Relaxed point defects in ZnGeSbAs (Cc)

Each is one defect in a periodic cell, named by the atoms that it adds and removes. Nearby atoms may have rearranged, and its site needn't be the most stable one. Unless it was free, the lattice is the bulk crystal's, which may come from another functional.

One interstitial As atom (As13Ge12Sb12Zn12, charge -2, atomic moments summing to 0.5 μB), loosely relaxed in r2SCAN+rVV10:
49
Lattice="-4.1006 -8.3082 5.7956 4.1006 -8.3082 -5.7956 8.3682 -4.1541 5.7984" pbc="T T T"
Sb 4.187 -9.339 -4.234
Ge 6.422 -9.182 -2.793
Ge 2.281 -5.041 -2.839
Sb 2.415 -7.511 -1.899
Sb 6.316 -11.372 -1.365
As 2.192 -11.252 -1.089
Ge 0.493 -2.987 -0.217
Ge 8.552 -11.523 0.034
Ge 4.275 -7.272 -0.004
Ge 0.145 -11.416 0.141
Zn 4.236 -11.113 0.219
As 0.56 -5.214 0.747
As 8.412 -13.599 1.354
As 0.066 -13.478 1.422
Sb 4.252 -13.509 1.396
Sb 0.114 -9.108 1.356
Sb 8.451 -9.312 1.478
As 4.343 -9.162 1.58
Sb 3.939 -5.143 1.556
Zn 10.363 -14.59 2.441
Zn 2.059 -13.643 2.823
Ge 6.448 -13.451 2.838
Ge 6.335 -5.107 2.805
Ge 2.257 -9.208 2.877
Zn 6.305 -17.808 3.008
Zn 6.32 -9.393 2.978
Zn 1.442 -5.207 3.041
Ge -0.976 -5.018 3.787
As -1.701 -11.186 4.117
As 6.39 -11.467 4.249
Sb 2.157 -11.469 4.263
As 2.045 -7.229 4.258
Sb 6.404 -15.589 4.358
As 2.239 -15.491 4.409
Sb 6.459 -7.219 4.385
Sb -2.043 -7.304 4.5
Zn 8.603 -11.438 5.299
Zn 4.05 -7.151 5.574
Ge 4.369 -11.569 5.68
Zn 4.235 -15.455 5.806
Zn 0.055 -11.32 5.848
Zn 8.273 -19.661 5.915
Ge 0.192 -7.491 5.873
Sb 4.093 -9.358 7.011
As 4.296 -13.469 7.205
As 0.224 -9.403 7.362
As 6.581 -8.663 7.357
Zn 6.321 -13.354 8.553
As 2.304 -11.496 10.148

One interstitial Sb atom (As12Ge12Sb13Zn12, charge +1), loosely relaxed in r2SCAN+rVV10:
49
Lattice="-4.1006 -8.3082 5.7956 4.1006 -8.3082 -5.7956 8.3682 -4.1541 5.7984" pbc="T T T"
Sb 4.232 -9.225 -4.343
Zn 2.062 -9.422 -2.912
Ge 6.406 -9.258 -2.894
Ge 2.406 -5.178 -2.907
As 2.229 -11.322 -1.453
Sb 6.34 -11.441 -1.434
Sb 2.15 -7.314 -1.405
Ge 0.27 -11.538 0.018
Ge 8.525 -11.505 0.049
Zn 4.187 -11.245 0.023
Ge 0.223 -3.061 0.006
Ge 4.368 -7.349 0.052
Sb 1.001 -9.218 1.014
As 0.243 -13.538 1.366
Sb 4.08 -5.119 1.404
As 8.482 -13.497 1.46
Sb 4.327 -13.421 1.486
As 4.498 -9.321 1.494
Sb 8.527 -9.333 1.507
As 0.115 -4.978 1.46
Zn 2.149 -13.628 2.888
Ge 6.52 -13.417 2.924
Zn 2.02 -5.31 2.929
Ge 6.179 -5.119 2.949
Zn 6.257 -17.76 2.979
Zn 6.403 -9.461 2.96
Ge -1.826 -4.958 2.954
Ge 2.594 -9.24 3.054
As 2.193 -15.59 4.313
As 6.312 -11.462 4.338
Sb 6.402 -15.571 4.416
As -1.882 -11.496 4.351
Sb 2.226 -11.452 4.356
Sb 6.368 -7.297 4.395
As 2.326 -7.221 4.391
Sb -1.756 -7.13 4.433
Zn 8.295 -10.859 5.613
Zn 8.37 -19.633 5.694
Zn 4.147 -15.583 5.725
Zn 0.083 -11.205 5.789
Ge 4.37 -11.542 5.885
Ge 0.406 -7.324 5.906
Zn 4.244 -7.172 5.882
As 3.848 -13.615 7.118
As 0.221 -9.317 7.291
Sb 4.313 -9.336 7.337
Sb 7.011 -12.301 7.648
Zn 5.682 -14.282 8.45
As 2.257 -11.441 10.141

One interstitial Sb atom (As12Ge12Sb13Zn12, charge +3), loosely relaxed in r2SCAN+rVV10:
49
Lattice="-4.1006 -8.3082 5.7956 4.1006 -8.3082 -5.7956 8.3682 -4.1541 5.7984" pbc="T T T"
Sb 4.165 -9.304 -4.348
Ge 2.293 -5.125 -2.975
Ge 6.324 -9.122 -2.809
As 2.148 -11.418 -1.496
Sb 2.162 -7.29 -1.519
Sb 6.377 -11.383 -1.397
Zn 4.066 -11.465 -0.054
Ge 4.342 -7.467 -0.086
Ge 0.087 -3.194 -0.051
Zn 0.031 -15.455 -0.003
Ge 0.191 -11.517 -0.034
Ge 8.6 -11.537 0.025
As 4.338 -9.473 1.315
Sb 4.287 -13.562 1.441
As 0.16 -13.492 1.389
As 8.445 -13.515 1.425
Sb 0.139 -9.331 1.409
Sb 8.427 -9.323 1.423
As 0.058 -5.234 1.39
Sb 2.667 -3.577 1.447
Sb 4.288 -5.799 1.942
Zn 2.085 -13.632 2.83
Zn 6.248 -9.504 2.819
Ge 2.379 -9.3 2.785
Zn 6.317 -17.77 2.924
Zn 10.373 -13.638 2.875
Ge 6.482 -13.394 2.88
Ge -1.887 -5.108 2.931
Ge 6.621 -5.043 2.931
Zn 1.717 -5.558 3.192
Sb 2.336 -11.475 4.247
As -2.008 -11.447 4.235
Sb 6.32 -7.297 4.238
Sb 6.371 -15.576 4.312
As 6.408 -11.401 4.305
Sb -1.935 -7.313 4.336
As 2.245 -15.467 4.378
As 2.261 -7.464 4.446
Zn 0.149 -10.763 5.306
Zn 8.39 -11.363 5.725
Zn 4.231 -15.476 5.776
Ge 4.472 -11.502 5.792
Ge 0.239 -7.445 5.805
Zn 4.266 -7.155 5.817
As 4.397 -13.508 7.174
Sb 4.339 -9.333 7.233
As 0.172 -9.318 7.379
Zn 6.341 -13.575 8.634
As 2.344 -11.397 10.148

One interstitial Sb atom (As12Ge12Sb13Zn12, charge -1), relaxed in r2SCAN+rVV10:
49
Lattice="-4.1006 -8.3082 5.7956 4.1006 -8.3082 -5.7956 8.3682 -4.1541 5.7984" pbc="T T T"
Sb 4.217 -9.361 -4.267
Ge 2.271 -5.039 -2.87
Ge 6.421 -9.192 -2.807
Ge 3.211 -13.316 -1.761
Sb 2.402 -7.458 -1.82
Sb 6.302 -11.386 -1.397
As 2.217 -11.207 -0.967
Ge 0.469 -2.996 -0.254
Ge 8.537 -11.543 0.003
Ge 4.327 -7.277 0.004
Ge 0.129 -11.421 0.164
Zn 4.306 -11.109 0.281
As 0.355 -5.216 0.734
As 8.426 -13.611 1.343
As 0.06 -13.497 1.418
Sb 4.259 -13.532 1.396
Sb 0.097 -9.119 1.382
Sb 8.444 -9.334 1.46
Sb 4.023 -5.144 1.536
As 4.367 -9.14 1.6
Zn 10.368 -14.222 2.694
Zn 2.053 -13.67 2.794
Ge 6.458 -13.48 2.814
Ge 6.368 -5.074 2.791
Ge 2.269 -9.206 2.866
Zn 1.514 -5.211 2.921
Zn 6.312 -17.823 2.954
Zn 6.337 -9.385 2.99
As -1.713 -11.203 4.113
Sb 2.142 -11.488 4.208
As 6.391 -11.489 4.204
As 2.026 -7.215 4.225
Sb 6.439 -15.617 4.324
Sb 6.451 -7.182 4.34
As 2.261 -15.5 4.384
Sb -2.041 -7.3 4.545
Zn 8.563 -11.484 5.308
Zn 4.041 -7.134 5.53
Ge 4.367 -11.683 5.591
Zn 4.265 -15.499 5.77
Zn 0.064 -11.337 5.825
Zn 8.258 -19.675 5.915
Ge 0.202 -7.52 5.881
Sb 3.995 -9.461 6.834
As 4.315 -13.517 7.189
As 0.213 -9.434 7.353
Sb 6.471 -8.53 7.553
Zn 6.309 -13.329 8.58
As 2.312 -11.482 10.137

One interstitial Sb atom (As12Ge12Sb13Zn12, charge -3), loosely relaxed in r2SCAN+rVV10:
49
Lattice="-4.1006 -8.3082 5.7956 4.1006 -8.3082 -5.7956 8.3682 -4.1541 5.7984" pbc="T T T"
Sb 4.044 -8.704 -3.895
Ge 6.397 -9.095 -2.86
Ge 2.435 -5.296 -2.948
Zn 1.88 -9.542 -2.573
Sb 5.929 -11.511 -1.877
As 10.293 -11.378 -1.499
As 2.009 -11.623 -1.337
Sb 1.97 -7.293 -1.2
Ge 8.21 -11.494 -0.101
Zn 4.053 -11.352 -0.069
Ge 4.318 -7.37 0.024
Ge 0.226 -11.465 0.346
As 0.246 -13.707 1.322
Sb 0.233 -8.884 1.261
Sb 4.094 -5.104 1.329
As 4.241 -9.405 1.38
Sb 4.326 -13.478 1.49
As 8.518 -13.419 1.484
Sb 8.521 -9.374 1.457
Sb -0.171 -3.181 1.647
As 0.047 -6.096 1.914
Ge 6.313 -4.924 2.731
Zn 6.217 -9.442 2.75
Zn 6.271 -17.678 2.947
Zn 2.127 -13.713 2.912
Ge 6.549 -13.436 2.95
Ge 2.279 -9.249 2.914
Zn 2.177 -5.636 3.015
Ge -1.929 -5.449 3.178
As -1.773 -11.387 3.899
Sb 6.264 -7.142 4.041
Sb 2.134 -11.472 4.292
As 6.35 -11.362 4.275
Sb 6.442 -15.565 4.496
As 2.313 -15.537 4.513
Sb -2.007 -7.628 4.583
As 2.427 -7.44 4.581
Ge 8.612 -7.83 4.951
Zn 8.21 -10.159 5.325
Zn 8.153 -19.747 5.632
Ge 4.364 -11.446 5.732
Zn -0.105 -11.206 5.681
Zn 4.272 -15.429 5.944
Ge 0.304 -7.393 5.866
Zn 4.503 -7.139 5.969
As 4.313 -13.368 7.224
As 0.195 -9.355 7.279
Sb 4.385 -9.35 7.333
Zn 6.447 -13.49 8.442

One interstitial Sb atom (As12Ge12Sb13Zn12, charge +2, atomic moments summing to 0.5 μB), loosely relaxed in r2SCAN+rVV10:
49
Lattice="-4.1006 -8.3082 5.7956 4.1006 -8.3082 -5.7956 8.3682 -4.1541 5.7984" pbc="T T T"
Sb 4.178 -9.319 -4.325
Ge 2.288 -5.131 -2.957
Ge 6.37 -9.112 -2.864
As 2.113 -11.448 -1.523
Sb 6.406 -11.379 -1.455
Sb 2.139 -7.3 -1.499
Zn 4.073 -11.406 -0.131
Ge 4.36 -7.45 -0.114
Ge 0.184 -11.519 -0.023
Ge 8.59 -11.535 0.029
Ge 0.219 -3.238 0.065
As 4.353 -9.457 1.294
As 0.143 -13.512 1.38
As 8.441 -13.522 1.422
Sb 4.293 -13.441 1.418
Sb 0.145 -9.331 1.414
Sb 8.424 -9.322 1.433
As -0.083 -5.269 1.427
Sb 2.916 -3.703 1.516
Sb 4.323 -5.997 2.049
Zn 2.093 -13.617 2.803
Zn 6.241 -9.48 2.848
Ge 2.392 -9.287 2.78
Zn 6.234 -17.779 2.91
Zn 10.37 -13.639 2.879
Ge 6.474 -13.398 2.88
Zn -2 -9.45 2.878
Ge -2.027 -5.141 2.897
Ge 6.637 -5.111 2.959
Zn 1.599 -5.518 3.115
Sb 2.305 -11.471 4.246
Sb 6.365 -15.59 4.316
As 2.266 -15.465 4.342
As -1.959 -11.471 4.273
As 6.391 -11.412 4.301
Sb -1.942 -7.311 4.35
As 2.276 -7.386 4.385
Sb 6.446 -7.331 4.353
Zn 0.16 -10.715 5.367
Zn 8.345 -11.351 5.742
Zn 8.369 -19.639 5.783
Zn 4.228 -15.462 5.789
Ge 4.446 -11.515 5.787
Ge 0.264 -7.292 5.788
Zn 4.278 -7.147 5.777
As 4.421 -13.507 7.201
Sb 4.219 -9.328 7.195
As 0.181 -9.181 7.272
As 2.318 -11.417 10.119

One interstitial Sb atom (As12Ge12Sb13Zn12, charge -2, atomic moments summing to 0.5 μB), loosely relaxed in r2SCAN+rVV10:
49
Lattice="-4.1006 -8.3082 5.7956 4.1006 -8.3082 -5.7956 8.3682 -4.1541 5.7984" pbc="T T T"
Sb 4.17 -8.694 -4.003
Ge 2.437 -5.228 -2.962
Ge 6.439 -9.088 -2.783
Sb 6.103 -11.475 -1.662
As 2.04 -11.634 -1.377
Sb 2.078 -7.378 -1.427
Zn 4.047 -11.373 -0.054
Ge 8.313 -11.439 -0.033
Ge 4.306 -7.386 0.012
Ge 0.231 -11.414 0.276
As 0.256 -13.611 1.327
Sb 0.189 -8.865 1.25
Sb 4.084 -5.128 1.337
As 4.186 -9.415 1.372
Sb 4.29 -13.489 1.508
As 8.455 -13.426 1.451
Sb 8.484 -9.318 1.524
Sb -0.054 -3.208 1.689
As 0.069 -6.056 1.938
Ge 6.313 -4.972 2.741
Zn 6.137 -9.464 2.762
Zn 6.265 -17.685 2.933
Zn 2.112 -13.7 2.945
Ge 2.23 -9.248 2.901
Zn 10.338 -13.862 2.956
Ge 6.506 -13.425 2.955
Zn 2.18 -5.565 3.062
Ge -1.942 -5.466 3.163
As -1.824 -11.377 3.985
Sb 6.215 -7.182 4.063
Sb 2.108 -11.455 4.303
As 6.331 -11.366 4.286
Sb 6.435 -15.57 4.477
As 2.321 -15.51 4.551
Sb -2.02 -7.638 4.58
As 2.361 -7.437 4.56
Ge 8.54 -7.929 4.97
Zn 8.302 -10.324 5.321
Zn 8.164 -19.56 5.613
Ge 4.339 -11.431 5.74
Zn -0.113 -11.219 5.724
Ge 0.273 -7.395 5.881
Zn 4.394 -7.138 5.925
Zn 4.294 -15.401 5.96
As 4.308 -13.349 7.239
As 0.185 -9.356 7.3
Sb 4.377 -9.331 7.325
Zn 6.434 -13.523 8.454
As 2.109 -11.394 10.081

One interstitial Ge atom (As12Ge13Sb12Zn12, charge +1, atomic moments summing to 0.5 μB), loosely relaxed in r2SCAN+rVV10:
49
Lattice="-4.1006 -8.3082 5.7956 4.1006 -8.3082 -5.7956 8.3682 -4.1541 5.7984" pbc="T T T"
Sb 4.232 -9.316 -4.323
Ge 6.432 -9.228 -2.884
Ge 2.277 -5.112 -2.929
Sb 6.316 -11.427 -1.456
Sb 2.215 -7.283 -1.475
As 2.176 -11.295 -1.368
Zn 0.086 -7.093 -0.071
Ge 0.165 -11.591 0.005
Ge 8.509 -11.513 0.005
Zn 4.175 -11.276 0.027
Ge 4.392 -7.348 0.021
Ge 0.229 -3.172 0.029
As 0.119 -13.595 1.371
Sb 4.267 -13.466 1.447
As 8.458 -13.491 1.44
Sb 0.22 -9.356 1.42
Sb 8.43 -9.316 1.45
As 4.342 -9.323 1.46
Sb 4.281 -5.166 1.46
As 0.138 -5.123 1.491
Zn 2.065 -13.68 2.814
Zn 6.242 -17.812 2.877
Zn 10.409 -13.594 2.885
Ge 6.48 -13.419 2.89
Zn 6.294 -9.456 2.929
Ge 2.387 -9.206 2.932
Zn 2.119 -5.305 2.915
Ge 6.469 -5.133 2.91
Zn -2.013 -9.617 2.956
Ge -1.855 -4.925 2.991
Sb 2.105 -11.465 4.197
Sb 6.383 -15.627 4.298
As 2.251 -15.549 4.345
As 6.342 -11.452 4.335
As -1.893 -11.497 4.384
Sb 6.409 -7.299 4.373
Sb -1.91 -7.198 4.436
As 2.299 -7.245 4.37
Ge 4.254 -11.527 5.711
Zn 8.282 -19.693 5.758
Zn 4.241 -15.486 5.754
Zn 0.072 -11.313 5.805
Ge 0.336 -7.36 5.826
Zn 4.255 -7.144 5.82
As 4.353 -13.524 7.218
As 0.19 -9.353 7.223
Sb 4.31 -9.344 7.247
Ge 6.53 -11.571 7.397
As 2.26 -11.447 10.102

Sb in place of one Zn atom (As12Ge12Sb13Zn11, charge +1), loosely relaxed in r2SCAN+rVV10:
48
Lattice="-4.1006 -8.3082 5.7956 4.1006 -8.3082 -5.7956 8.3682 -4.1541 5.7984" pbc="T T T"
Sb 4.249 -9.428 -4.276
Ge 6.476 -9.316 -2.863
Ge 2.333 -5.006 -2.867
Sb 2.157 -7.264 -1.533
Sb 6.302 -11.508 -1.448
As 2.208 -11.334 -1.415
As 6.341 -7.381 -1.403
Ge 8.525 -11.558 -0.046
Ge 0.207 -11.337 0.013
Zn 4.158 -11.296 0.032
Ge 4.303 -7.445 -0.035
Ge 0.175 -3.224 -0.03
As 8.464 -13.551 1.37
Sb 8.525 -9.363 1.42
Sb 4.195 -5.253 1.367
Sb 4.315 -13.476 1.455
As 4.297 -9.368 1.468
Sb 0.087 -9.168 1.47
As 0.108 -5.164 1.467
As 0.393 -12.932 1.824
Ge 6.416 -5.273 2.73
Zn 6.287 -17.837 2.834
Zn 10.368 -13.603 2.864
Ge 6.525 -13.469 2.878
Zn 6.325 -9.546 2.852
Ge 2.295 -9.307 2.905
Zn 2.088 -5.363 2.889
Ge -1.869 -5.005 2.942
Zn 2.366 -13.685 3.109
As 6.263 -3.29 4.094
Sb 6.407 -15.677 4.302
As 6.427 -11.482 4.312
Sb 6.361 -7.373 4.29
Sb -1.977 -7.265 4.35
As 2.179 -7.316 4.325
Sb 2.262 -11.461 4.428
As -1.927 -11.377 4.381
Zn 4.179 -7.183 5.726
Zn 4.261 -15.515 5.762
Ge 4.483 -11.5 5.824
Zn 0.045 -11.333 5.807
Zn 8.378 -11.217 5.753
Ge 0.237 -7.372 5.841
Sb 8.178 -19.365 6.03
As 4.354 -13.543 7.166
As 0.206 -9.377 7.231
Sb 4.358 -9.307 7.241
Zn 6.247 -13.638 8.679

Zn in place of one As atom (As11Ge12Sb12Zn13, charge +1), loosely relaxed in r2SCAN+rVV10:
48
Lattice="-4.1006 -8.3082 5.7956 4.1006 -8.3082 -5.7956 8.3682 -4.1541 5.7984" pbc="T T T"
Sb 4.21 -9.245 -4.313
Ge 6.424 -9.298 -2.902
Ge 2.356 -5.12 -2.78
As 2.263 -11.36 -1.578
Sb 6.362 -11.47 -1.435
As 6.32 -7.379 -1.392
Sb 2.096 -7.305 -1.351
Zn 0.121 -15.483 -0.103
Ge 0.342 -11.582 -0.131
Ge 8.55 -11.47 0.032
Zn 4.162 -11.288 -0.047
Ge 4.324 -7.395 0.048
Ge 0.162 -3.161 0.008
Sb 4.274 -13.48 1.4
As 8.438 -13.483 1.412
Sb 0.09 -9.435 1.423
As 0.17 -5.165 1.436
Zn 0.123 -13.395 1.496
As 4.302 -9.386 1.462
Sb 8.503 -9.317 1.54
Sb 4.266 -5.172 1.456
Ge -1.811 -5.058 2.838
Zn 6.258 -17.754 2.914
Zn 10.374 -13.516 2.867
Ge 6.476 -13.385 2.897
Zn 6.267 -9.464 2.907
Ge 2.289 -9.275 2.869
Zn 2.117 -5.335 2.917
Ge 6.477 -5.069 2.9
Zn 2.322 -13.714 3.061
Sb 2.132 -11.447 4.34
Sb -1.861 -7.264 4.265
As 2.249 -7.303 4.328
Sb 6.357 -7.265 4.332
As 6.434 -19.693 4.378
Sb 6.417 -15.583 4.35
As -1.979 -11.394 4.372
As 6.376 -11.422 4.354
Zn 4.237 -15.492 5.811
Ge 4.38 -11.511 5.78
Zn -0.029 -11.303 5.81
Ge 0.286 -7.39 5.786
Zn 4.204 -7.146 5.785
Zn 8.296 -11.311 5.855
As 4.326 -13.498 7.209
As 0.206 -9.36 7.243
Sb 4.315 -9.314 7.242
Zn 6.279 -13.655 8.651

Zn in place of one As atom (As11Ge12Sb12Zn13, charge -1), relaxed in r2SCAN+rVV10:
48
Lattice="-4.1006 -8.3082 5.7956 4.1006 -8.3082 -5.7956 8.3682 -4.1541 5.7984" pbc="T T T"
Sb 4.242 -9.265 -4.3
Ge 6.457 -9.296 -2.874
Ge 2.363 -5.083 -2.902
As 2.175 -11.338 -1.544
Sb 6.338 -11.489 -1.428
Sb 2.147 -7.239 -1.399
Ge 0.206 -11.666 -0.13
Zn 4.105 -11.3 -0.051
Zn 0.174 -15.481 -0.043
Ge 8.535 -11.466 0.047
Ge 4.369 -7.381 0.021
Ge 0.196 -3.17 0.032
As 8.467 -13.482 1.423
Sb 0.065 -9.43 1.368
As 4.261 -9.368 1.439
As 0.162 -5.18 1.439
Zn 0.259 -13.402 1.53
Sb 4.237 -13.442 1.451
Sb 4.293 -5.16 1.46
Sb 8.425 -9.344 1.592
Zn 6.25 -17.715 2.925
Zn 2.126 -13.881 2.9
Zn 10.412 -13.507 2.886
Ge 6.464 -13.337 2.852
Zn 6.191 -9.455 2.915
Ge 2.248 -9.317 2.851
Zn 2.127 -5.349 2.905
Ge -1.817 -5.034 2.863
Ge 6.486 -5.036 2.949
Sb 2.177 -11.56 4.243
Sb 6.362 -15.507 4.308
Sb -1.84 -7.255 4.273
As 2.248 -7.33 4.317
As 6.45 -19.644 4.42
As -1.971 -11.413 4.359
As 6.365 -11.395 4.364
Sb 6.371 -7.251 4.36
As 2.319 -15.69 4.454
Zn 0.036 -11.308 5.746
Ge 4.353 -11.52 5.789
Zn 8.338 -11.318 5.812
Ge 0.3 -7.343 5.812
Zn 4.199 -7.152 5.791
Zn 4.283 -15.519 5.906
As 0.221 -9.362 7.212
As 4.337 -13.48 7.262
Sb 4.318 -9.313 7.254
Zn 6.317 -13.647 8.681

Zn in place of one Sb atom (As12Ge12Sb11Zn13, charge +1), loosely relaxed in r2SCAN+rVV10:
48
Lattice="-4.1006 -8.3082 5.7956 4.1006 -8.3082 -5.7956 8.3682 -4.1541 5.7984" pbc="T T T"
Sb 4.207 -9.269 -4.251
Ge 6.458 -9.234 -2.877
Ge 2.105 -5.195 -2.85
Sb 6.332 -11.454 -1.484
As 2.225 -11.453 -1.378
Zn 2.29 -7.272 -1.44
Ge 4.275 -7.464 -0.06
Zn -0.02 -15.433 0.027
Ge 0.194 -11.554 0.013
Ge 8.52 -11.472 -0.019
Zn 4.214 -11.304 0.041
Ge 0.207 -3.152 0.01
Sb 0.228 -9.33 1.423
Sb 8.394 -9.251 1.388
As 0.218 -5.19 1.375
Sb 4.285 -5.226 1.39
As 0.049 -13.495 1.53
Sb 4.24 -13.504 1.452
As 8.46 -13.436 1.456
As 4.377 -9.356 1.487
Ge -1.787 -5.114 2.849
Zn 6.262 -17.795 2.906
Zn 10.343 -13.694 2.947
Zn 2.061 -13.628 2.897
Ge 6.451 -13.423 2.878
Zn -2.015 -9.452 2.855
Zn 6.325 -9.472 2.914
Ge 2.401 -9.26 2.917
Zn 2.155 -5.323 2.874
Ge 6.472 -5.104 2.874
Sb 6.38 -15.6 4.336
As -1.908 -11.448 4.336
As 6.388 -11.442 4.318
As 2.267 -7.256 4.341
Sb 6.396 -7.279 4.344
As 2.221 -15.567 4.353
Sb 2.232 -11.45 4.357
Sb -1.927 -7.291 4.362
Zn 4.203 -15.379 5.746
Zn 8.313 -11.353 5.743
Ge 4.425 -11.473 5.82
Zn 0.049 -11.334 5.794
Ge 0.288 -7.381 5.792
Zn 4.236 -7.116 5.788
As 4.382 -13.474 7.236
As 0.216 -9.37 7.222
Sb 4.34 -9.272 7.267
As 2.306 -11.433 10.134

Zn in place of one Sb atom (As12Ge12Sb11Zn13, charge -1), relaxed in r2SCAN+rVV10:
48
Lattice="-4.1006 -8.3082 5.7956 4.1006 -8.3082 -5.7956 8.3682 -4.1541 5.7984" pbc="T T T"
Sb 4.154 -9.234 -4.209
Ge 6.44 -9.203 -2.869
Ge 2.275 -5.263 -2.811
Sb 6.331 -11.442 -1.49
As 2.224 -11.423 -1.448
Zn 2.241 -7.234 -1.394
Ge 4.289 -7.447 -0.117
Zn 0.002 -15.426 0.016
Ge 0.248 -11.505 0.022
Ge 8.512 -11.462 0.006
Zn 4.194 -11.302 0.011
Ge 0.189 -3.158 0.051
As 0.182 -5.262 1.314
As 0.102 -13.456 1.443
Sb 4.25 -13.487 1.442
As 8.419 -13.453 1.446
Sb 4.297 -5.239 1.374
As 4.374 -9.351 1.453
Sb 0.142 -9.31 1.471
Sb 8.465 -9.28 1.482
Zn 2.123 -5.306 2.827
Ge -1.784 -5.113 2.84
Zn 6.256 -17.774 2.913
Zn 2.069 -13.631 2.885
Ge 6.436 -13.403 2.904
Zn -2.03 -9.483 2.923
Zn 6.309 -9.497 2.921
Ge 2.376 -9.253 2.882
Ge 6.466 -5.104 2.883
Zn 10.257 -13.583 3.029
Sb 2.208 -11.435 4.335
Sb 6.391 -7.285 4.348
As 2.26 -7.249 4.316
Sb 6.413 -15.59 4.358
As 2.277 -15.548 4.374
As -1.957 -11.46 4.365
As 6.389 -11.445 4.367
Sb -1.925 -7.288 4.356
Zn 8.493 -11.459 5.582
Zn 4.24 -15.445 5.797
Ge 4.407 -11.515 5.809
Zn 0.023 -11.331 5.784
Ge 0.288 -7.369 5.792
Zn 4.22 -7.13 5.786
As 0.195 -9.362 7.222
As 4.377 -13.494 7.252
Sb 4.329 -9.307 7.252
As 2.298 -11.43 10.141

Ge in place of one Zn atom (As24Ge25Sb24Zn23, charge +2), relaxed in r2SCAN+rVV10:
96
Lattice="-12.5244 0 -5.7994 -0.1112 8.3082 -11.593 -0.1112 -8.3082 -11.593" pbc="T T T"
Ge -10.372 -0.922 -26.067
As -10.48 1.049 -24.618
Ge -12.465 0.946 -23.168
Zn -8.506 1.156 -23.172
Ge -4.18 0.954 -23.122
As -4.253 -1.056 -21.734
As -12.546 -1.045 -21.74
Sb -8.418 -1.017 -21.728
Sb -12.581 3.14 -21.724
As -8.387 3.113 -21.734
Ge -10.388 -5.051 -20.311
Zn -10.588 -1.146 -20.294
Zn -2.34 -1.135 -20.251
Ge -6.224 -0.944 -20.27
Zn -6.454 2.996 -20.255
Ge -10.37 3.191 -20.294
As -10.42 -3.095 -18.846
Sb -6.298 -3.143 -18.833
As -2.127 -3.115 -18.849
Sb -10.466 1.013 -18.828
As -6.285 1.041 -18.832
Sb -2.154 1.011 -18.799
As -10.42 5.176 -18.842
Ge -12.425 -3.175 -17.454
Ge -12.592 -7.176 -17.388
Ge -4.097 -3.206 -17.381
Zn -8.463 -2.98 -17.392
Zn -0.171 -2.977 -17.404
Ge -8.263 0.944 -17.388
Zn -4.341 1.161 -17.369
Ge -12.422 5.068 -17.445
Ge -4.09 5.092 -17.38
Zn -8.467 5.29 -17.383
As -8.316 7.251 -15.95
As -12.48 -5.156 -15.94
Sb -8.344 -5.151 -15.936
As -4.167 -5.205 -15.941
Sb -12.523 -1.028 -15.926
As -8.332 -1.037 -15.947
Sb -4.213 -1.016 -15.93
As -12.491 3.126 -15.934
Sb -8.362 3.13 -15.93
As -4.18 3.113 -15.934
Sb -12.524 7.236 -15.882
Zn -10.484 -5.334 -14.485
Zn -2.182 -5.266 -14.509
Ge -6.138 -5.086 -14.481
Zn -6.382 -1.153 -14.49
Ge -10.307 -0.944 -14.502
Ge -2.004 -0.923 -14.501
Zn -10.526 2.994 -14.492
Zn -2.226 2.979 -14.487
Ge -6.159 3.211 -14.488
Zn -6.36 7.142 -14.488
Sb -6.224 -7.292 -13.053
Sb -10.424 -3.137 -13.057
Sb -2.122 -3.116 -13.053
As -10.39 1.039 -13.055
As -2.09 -7.255 -13.048
As -6.239 -3.1 -13.039
Sb -6.26 1.019 -13.044
As -2.078 1.041 -13.034
Sb -10.417 5.171 -13.048
As -6.241 5.193 -13.041
Sb -2.12 5.161 -13.041
Ge -8.224 -3.224 -11.598
Zn -4.28 -2.982 -11.593
Ge -12.369 0.938 -11.614
Ge -4.062 0.942 -11.597
Zn -8.432 1.155 -11.603
Zn -0.113 1.164 -11.594
Ge -8.218 5.104 -11.589
Zn -4.288 5.305 -11.588
As -12.429 -1.052 -10.178
Sb -8.301 -1.016 -10.151
Sb -12.461 3.141 -10.179
As -8.287 3.102 -10.151
Sb -4.18 -5.144 -10.123
As -4.126 -1.037 -10.149
Sb -4.16 3.132 -10.143
Ge -1.988 -5.131 -8.678
Zn -10.489 -1.235 -8.736
Zn -2.177 -1.163 -8.695
Ge -6.1 -0.955 -8.698
Zn -6.324 3.007 -8.701
Ge -1.957 3.212 -8.702
As -2.01 -3.119 -7.262
Sb -10.298 0.989 -7.312
As -6.192 1.044 -7.269
Sb -2.054 1.015 -7.254
Sb -6.184 -3.131 -7.229
Zn -0.061 -3.019 -5.807
Ge -8.121 0.947 -5.753
Zn -4.226 1.163 -5.808
Sb -4.084 -1.004 -4.343
Ge -1.858 -0.976 -2.91
